Relaxed point defects in Hf3Fe2Si3 (Cmcm)

Each is one defect in a periodic cell, named by the atoms that it adds and removes. Nearby atoms may have rearranged, and its site needn't be the most stable one. Unless it was free, the lattice is the bulk crystal's, which may come from another functional.

One Hf vacancy (Fe20Hf29Si30), relaxed in LDA:
79
Lattice="0 -9.7653 0 -9.4113 4.8827 0 0 0 -12.6235" pbc="T T T"
Si -5.653 -3.774 -12.06
Si -1.88 -3.835 -12.1
Si -7.514 1.109 -12.073
Si -3.617 1.191 -12.078
Si -0.202 -8.506 -11.847
Fe -7.58 -2.751 -11.616
Fe -3.746 -2.727 -11.6
Fe -0.013 -2.736 -11.604
Fe -5.584 2.156 -11.591
Hf -3.752 -5.667 -11.169
Hf -9.4 -0.756 -11.16
Hf -5.678 -0.798 -11.171
Hf -1.881 -0.748 -11.155
Hf -7.571 -5.568 -11.143
Fe 0 -8.205 -9.458
Si -1.841 -6.677 -9.486
Si -5.683 -6.462 -9.479
Hf -5.57 -3.582 -9.457
Hf -1.901 -3.597 -9.473
Si -7.574 -1.773 -9.474
Si -0.003 -1.732 -9.471
Si -3.748 -1.625 -9.47
Hf -7.505 1.292 -9.46
Hf -3.9 1.308 -9.455
Hf -3.741 -5.677 -7.77
Hf -0.009 -5.689 -7.783
Hf -7.55 -5.61 -7.793
Hf -5.667 -0.789 -7.78
Hf -1.874 -0.721 -7.802
Fe -1.916 -7.616 -7.351
Fe -3.753 -2.736 -7.352
Fe -5.668 2.146 -7.366
Fe -7.5 -2.732 -7.336
Fe -0.008 -2.734 -7.343
Si -0.001 -8.624 -7.06
Si -5.631 -3.804 -6.857
Si -3.786 1.081 -6.858
Si -1.875 -3.802 -6.845
Si -7.548 1.087 -6.843
Si -5.658 -5.991 -5.79
Si -1.877 -6.005 -5.756
Si -7.538 -1.111 -5.777
Si -3.76 -1.108 -5.788
Si -0.009 -1.084 -5.812
Fe -3.778 -7.048 -5.296
Fe -9.409 -2.205 -5.33
Fe -5.645 -2.165 -5.29
Fe -1.875 -2.154 -5.3
Fe -7.547 2.741 -5.306
Hf -7.547 -4.109 -4.901
Hf -3.761 -4.125 -4.873
Hf -0.001 -4.136 -4.851
Hf -5.662 0.752 -4.882
Hf -1.866 0.781 -4.898
Hf -5.628 -6.204 -3.153
Si -9.408 -3.255 -3.171
Si -5.657 -3.264 -3.159
Si -1.88 -3.249 -3.157
Hf -7.528 -1.318 -3.156
Hf -0.013 -1.293 -3.15
Si -7.53 1.647 -3.154
Si -3.766 1.599 -3.178
Hf -1.9 -6.201 -3.111
Hf -3.759 -1.316 -3.149
Hf -9.407 0.756 -1.458
Hf -7.564 -4.088 -1.405
Hf -3.772 -4.122 -1.444
Hf -5.629 0.772 -1.419
Hf -1.858 0.781 -1.429
Fe -3.822 -6.993 -1.105
Fe -9.394 -2.176 -1.027
Fe -5.639 -2.162 -1.028
Fe -1.884 -2.171 -1.022
Fe -7.562 2.736 -1.007
Si -5.694 -5.962 -0.515
Si -7.526 -1.092 -0.535
Si -3.752 -1.07 -0.523
Si -0.026 -1.066 -0.504
Si -1.889 -6.141 -0.443

One Fe vacancy (Fe19Hf30Si30), relaxed in LDA:
79
Lattice="0 -9.7653 0 -9.4113 4.8827 0 0 0 -12.6235" pbc="T T T"
Si 0 -8.648 -12.072
Si -5.641 -3.779 -12.082
Si -1.877 -3.776 -12.082
Si -7.534 1.106 -12.082
Si -3.77 1.104 -12.082
Fe -1.891 -7.606 -11.601
Fe -7.521 -2.723 -11.601
Fe -3.761 -2.717 -11.596
Fe 0 -2.709 -11.596
Fe -5.65 2.166 -11.596
Hf -7.526 -5.642 -11.174
Hf -3.767 -5.637 -11.184
Hf 0 -5.635 -11.17
Hf -5.645 -0.755 -11.184
Hf -1.886 -0.759 -11.174
Si -5.637 -6.507 -9.461
Si -1.887 -6.504 -9.488
Hf -5.655 -3.561 -9.461
Hf -1.881 -3.563 -9.459
Si -7.524 -1.621 -9.488
Si -3.774 -1.624 -9.461
Si 0 -1.62 -9.464
Hf -7.53 1.32 -9.459
Hf -3.757 1.322 -9.461
Hf 0 -8.442 -9.427
Hf -7.521 -5.643 -7.754
Hf 0 -5.616 -7.802
Hf -1.89 -0.761 -7.754
Hf -3.734 -5.656 -7.734
Hf -5.677 -0.773 -7.734
Fe -1.924 -7.645 -7.404
Fe -7.487 -2.762 -7.404
Fe -3.753 -2.719 -7.337
Fe 0 -2.699 -7.336
Fe -5.658 2.164 -7.337
Si 0 -8.507 -6.77
Si -5.621 -3.801 -6.841
Si -1.868 -3.804 -6.846
Si -7.544 1.078 -6.846
Si -3.791 1.082 -6.841
Si -1.712 -6.067 -5.773
Si -5.618 -6 -5.754
Si -7.7 -1.184 -5.773
Si -3.794 -1.117 -5.754
Si 0 -1.048 -5.777
Fe -3.677 -7.034 -5.283
Fe -5.734 -2.152 -5.283
Fe -1.876 -2.148 -5.296
Fe -7.535 2.735 -5.296
Hf -7.531 -4.131 -4.863
Hf -3.754 -4.119 -4.876
Hf 0 -4.124 -4.867
Hf -5.657 0.764 -4.876
Hf -1.881 0.752 -4.863
Si -5.633 -3.296 -3.159
Si -1.88 -3.242 -3.159
Hf 0 -1.315 -3.158
Si -7.532 1.641 -3.159
Si -3.778 1.587 -3.159
Si 0 -8.15 -3.121
Hf -5.636 -6.2 -3.144
Hf -1.96 -6.209 -3.132
Hf -7.451 -1.327 -3.132
Hf -3.775 -1.317 -3.144
Hf 0 -4.133 -1.464
Hf -7.525 -4.127 -1.434
Hf -3.755 -4.116 -1.444
Hf -5.656 0.767 -1.444
Hf -1.887 0.756 -1.434
Fe -3.762 -7.037 -1.038
Fe 0 -7.021 -1.033
Fe -5.649 -2.155 -1.038
Fe -1.882 -2.149 -1.024
Fe -7.529 2.733 -1.024
Si -5.643 -5.975 -0.536
Si -1.883 -5.973 -0.529
Si -7.529 -1.091 -0.529
Si -3.768 -1.092 -0.536
Si 0 -1.091 -0.535

One Si vacancy (Fe20Hf30Si29), relaxed in LDA:
79
Lattice="0 -9.7653 0 -9.4113 4.8827 0 0 0 -12.6235" pbc="T T T"
Si -1.881 -3.783 -12.076
Si -5.727 -3.74 -12.08
Si -7.531 1.099 -12.076
Si -3.684 1.143 -12.08
Fe -3.802 -2.733 -11.61
Fe 0 -2.671 -11.605
Fe -5.61 2.15 -11.61
Fe -1.631 -7.755 -11.547
Fe -7.781 -2.872 -11.547
Hf -7.48 -5.674 -11.178
Hf -3.74 -5.651 -11.187
Hf 0 -5.591 -11.176
Hf -5.671 -0.769 -11.187
Hf -1.932 -0.792 -11.178
Hf 0 -8.466 -9.662
Si -5.63 -6.508 -9.467
Si -1.869 -6.514 -9.464
Hf -5.653 -3.567 -9.468
Hf -1.901 -3.574 -9.457
Si 0 -1.652 -9.48
Si -7.542 -1.631 -9.464
Si -3.782 -1.626 -9.467
Hf -7.511 1.309 -9.457
Hf -3.759 1.315 -9.468
Hf -3.758 -5.652 -7.756
Hf -7.524 -5.649 -7.765
Hf -5.654 -0.769 -7.756
Hf -1.887 -0.766 -7.765
Hf 0 -5.655 -7.747
Fe -1.898 -7.606 -7.339
Fe -7.514 -2.723 -7.339
Fe -3.757 -2.728 -7.342
Fe 0 -2.726 -7.344
Fe -5.654 2.154 -7.342
Si 0 -8.647 -6.93
Si -5.638 -3.794 -6.856
Si -3.773 1.089 -6.856
Si -1.878 -3.79 -6.842
Si -7.534 1.092 -6.842
Si -5.644 -5.986 -5.774
Si -1.881 -5.986 -5.762
Si -7.531 -1.104 -5.762
Si -3.767 -1.103 -5.774
Si 0 -1.095 -5.785
Fe 0 -7.057 -5.295
Fe -3.764 -7.048 -5.286
Fe -5.647 -2.165 -5.286
Fe -1.88 -2.153 -5.287
Fe -7.531 2.729 -5.287
Hf -7.532 -4.121 -4.884
Hf -3.763 -4.123 -4.864
Hf 0 -4.122 -4.859
Hf -5.649 0.759 -4.864
Hf -1.879 0.761 -4.884
Si 0 -8.153 -3.18
Hf -5.639 -6.202 -3.151
Si -5.651 -3.266 -3.162
Si -1.879 -3.25 -3.151
Hf -3.773 -1.32 -3.151
Si -7.533 1.633 -3.151
Si -3.761 1.617 -3.162
Hf -1.872 -6.21 -3.138
Hf -7.54 -1.327 -3.138
Hf 0 -1.303 -3.142
Hf -7.557 -4.092 -1.425
Hf -3.763 -4.115 -1.436
Hf 0 -4.135 -1.439
Hf -5.648 0.767 -1.436
Hf -1.854 0.791 -1.425
Fe -3.779 -7.011 -1.059
Fe -5.632 -2.128 -1.059
Fe 0 -7.136 -1.027
Fe -1.865 -2.15 -1.026
Fe -7.546 2.733 -1.026
Si -5.66 -5.964 -0.539
Si -1.853 -6.029 -0.5
Si -7.558 -1.146 -0.5
Si -3.751 -1.081 -0.539
Si 0 -1.042 -0.52
